Relaxed structures from a DFT study of interstitial H in amorphous In-Ga-Zn oxide (In:Ga:Zn = 3:2:1)

They can include metastable forms and reference structures, such as a clean host or a free molecule. Learned potentials proposed many of the starting structures, and made any amorphous part.

A periodic cell (Ga24HIn36O102Zn12, charge -1), relaxed in HSE06:
175
Lattice="12.9878 0 0 0 12.9878 0 0 0 12.9878" pbc="T T T"
O 10.191 11.452 0.136
In 0.246 4.42 0.208
O 0.642 11.939 0.278
O 9.064 9.158 0.411
Ga 10.218 0.263 0.602
O 0.745 2.448 0.797
O 12.378 9.484 0.791
In 2.71 11.889 0.76
O 2.899 5.775 0.902
Ga 0.482 8.052 0.991
Ga 4.258 4.487 1.067
O 5.499 0.619 1.206
In 7.398 1.456 1.177
O 5.678 5.607 1.266
O 10.565 6.712 1.341
O 6.632 8.143 1.34
O 7.551 3.574 1.449
O 0.159 6.248 1.476
O 11.617 3.989 1.585
In 8.636 7.478 1.581
In 5.972 10.166 1.551
Ga 12.501 11.203 1.65
Zn 9.338 10.469 1.812
O 9.388 1.343 1.907
O 3.988 10.834 1.961
O 11.649 12.94 2.045
In 11.945 2.05 2.193
O 7.639 11.283 2.167
In 2.116 2.462 2.329
Ga 11.597 5.637 2.391
O 1.65 8.294 2.381
O 4.045 3.254 2.47
O 2.824 0.452 2.582
In 2.035 6.307 2.828
O 10.954 10.61 2.83
In 5.6 7.138 2.867
O 0.885 10.943 2.923
Ga 7.403 4.42 3.049
In 4.853 0.657 3.148
O 1.485 4.33 3.12
O 7.636 6.259 3.167
O 9.009 8.418 3.44
O 5.402 9.274 3.541
O 0.563 1.676 3.564
O 6.961 1.249 3.704
O 3.956 6.268 3.717
Zn 9.06 1.774 3.77
Ga 3.893 10.48 3.789
Zn 10.878 12.297 3.838
Ga 1.02 9.287 3.905
O 12.467 8.141 4.014
In 1.353 12.717 4.002
Zn 4.178 4.335 4.122
In 7.476 12.064 4.067
O 11.031 2.39 4.2
O 8.724 3.731 4.184
O 11.271 5.517 4.187
O 5.4 11.864 4.215
O 6.091 4.149 4.32
In 10.726 9.107 4.284
O 2.793 9.154 4.621
O 9.247 12.967 4.601
Ga 8.232 7.292 4.737
Ga 10.429 4.009 4.854
O 2.988 11.761 4.942
Zn 1.24 4.412 5.015
O 12.441 12.574 4.984
O 4.624 1.388 5.126
O 1.419 6.391 5.1
O 6.515 7.684 5.291
Ga 6.135 9.479 5.297
Zn 12.488 6.795 5.4
O 7.677 10.441 5.398
In 6.476 2.469 5.549
H 8.156 4.84 5.527
In 12.466 1.662 5.609
O 3.016 3.745 5.662
O 0.484 10.027 5.664
O 10.628 10.604 5.689
O 1.538 0.98 5.939
Ga 3.096 1.917 5.92
O 7.98 5.699 5.96
In 3.188 7.119 6
O 9.428 7.933 6.05
O 12.94 3.663 6.177
Zn 4.702 12.261 6.197
Ga 12.231 11.234 6.297
Zn 9.169 0.326 6.523
In 5.771 5.904 6.473
O 4.962 10.207 6.497
In 2.33 10.447 6.474
O 8.222 2.05 6.617
O 10.255 4.054 6.73
O 10.976 0.864 6.885
In 9.073 9.869 6.94
O 5.626 3.753 7.052
O 11.594 6.398 7.065
Ga 11.941 4.622 7.367
O 2.718 8.664 7.377
O 5.928 0.097 7.497
In 9.47 6.248 7.489
O 3.378 1.806 7.744
In 3.568 4.029 7.821
O 0.106 11.805 7.805
O 3.082 11.922 7.836
O 8.84 11.888 7.8
In 1.617 0.407 8.031
Ga 8.864 2.979 8.094
O 3.111 6.019 8.097
Zn 4.481 9.542 8.237
O 0.009 1.716 8.344
O 7.483 9.603 8.383
O 10.705 10.004 8.39
Ga 11.325 0.952 8.645
O 8.52 4.711 8.621
O 5.928 6.28 8.612
In 6.823 11.63 8.669
In 5.261 1.629 8.799
Zn 1.783 8.418 9.05
O 12.244 4.461 9.146
O 9.416 7.54 9.126
O 7.259 2.387 9.241
O 2.11 3.603 9.292
O 10.093 2.159 9.375
Ga 4.286 6.712 9.352
O 0.186 7.457 9.445
Ga 9.786 11.376 9.391
Ga 0.436 3.092 9.46
In 6.639 4.51 9.54
In 11.368 8.406 9.539
O 4.725 3.578 9.621
O 5.099 10.83 9.631
O 3.875 8.442 9.737
O 1.617 10.284 9.688
Ga 12.98 11.393 9.661
Ga 8.105 8.637 9.845
O 11.252 12.472 9.754
In 3.223 11.886 10.143
O 8.068 12.378 10.243
O 1.193 12.845 10.194
O 4.548 0.564 10.428
Zn 12.958 5.863 10.455
O 9.214 10.041 10.684
O 12.287 10.075 10.834
In 8.022 1.434 10.94
In 3.112 4.16 10.983
O 6.749 8.241 10.983
O 12.985 2.558 11.123
O 3.879 6.072 11.054
In 4.965 9.543 11.345
In 10.928 2.946 11.367
O 6.523 5.023 11.538
O 10.984 7.636 11.527
O 1.336 5.168 11.645
Zn 1.325 9.792 11.579
O 8.959 3.19 11.749
O 11.506 4.942 11.882
O 3.152 10.733 11.944
In 0.623 0.85 12.227
In 8.165 11.251 12.151
O 6.575 2.23 12.257
In 10.847 9.567 12.337
In 4.647 1.408 12.375
O 1.487 8.044 12.417
Ga 10.338 6.233 12.505
In 6.235 6.862 12.511
Ga 2.995 6.977 12.461
O 2.733 0.621 12.617
O 6.233 10.737 12.567
O 8.472 0.303 12.697
O 11.397 1.34 12.694
O 3.814 3.326 12.698
Ga 7.694 4.179 12.674
O 4.477 8.057 12.742
O 8.515 5.991 12.893
